Relaxed surfaces of RhTl (P6/mmm)

Miller indices refer to the conventional cell with roughly a = 5.7 Å, c = 4.5 Å. A slab's termination, or an adsorbate's site, needn't be the most stable one. Unless it was free, the lattice is the bulk crystal's, which may come from another functional.

A (0001) slab (6 Rh and 6 Tl atoms, net moment 1.5 μB), relaxed in RPBE with the first 6 atoms held:
12
Lattice="5.75 0 0 -2.875 4.9796 0 0 0 21.2899" pbc="T T F"
Tl 2.875 1.66 5.903
Tl 0 3.32 5.903
Tl 0 0 8.247
Rh 2.875 0 8.247
Rh -1.437 2.49 8.247
Rh 1.437 2.49 8.247
Tl 2.875 1.66 10.577
Tl 0 3.32 10.577
Rh 2.875 0 12.821
Rh -1.437 2.49 12.821
Rh 1.437 2.49 12.821
Tl 0 0 13.11

A (0001) slab with OH added as an adsorbate (1 H, 1 O, 6 Rh and 6 Tl atoms, net moment 0.3 μB), relaxed in RPBE with the first 6 atoms held:
14
Lattice="5.75 0 0 -2.875 4.9796 0 0 0 21.2899" pbc="T T F"
Tl 2.875 1.66 5.903
Tl 0 3.32 5.903
Tl 0 0 8.247
Rh 2.875 0 8.247
Rh -1.437 2.49 8.247
Rh 1.437 2.49 8.247
Tl 2.853 1.647 10.549
Tl 0.023 3.333 10.593
Rh -1.432 2.493 12.728
Tl 0.057 0.033 12.855
Rh 2.875 0.111 12.94
Rh 1.533 2.434 12.94
O 0.805 3.785 14.418
H 0.046 3.346 14.846

A (0001) slab with OH added as an adsorbate (1 H, 1 O, 6 Rh and 6 Tl atoms, net moment 1.7 μB), relaxed in RPBE with the first 6 atoms held:
14
Lattice="5.75 0 0 -2.875 4.9796 0 0 0 21.2899" pbc="T T F"
Tl 2.875 1.66 5.903
Tl 0 3.32 5.903
Tl 0 0 8.247
Rh 2.875 0 8.247
Rh -1.437 2.49 8.247
Rh 1.437 2.49 8.247
Tl 2.874 1.659 10.518
Tl -0.001 3.319 10.593
Rh 2.871 0.107 12.872
Rh 1.528 2.432 12.871
Rh 4.217 2.433 12.871
Tl 2.872 4.976 12.884
O -0.003 3.318 14.102
H -0.002 3.318 15.073
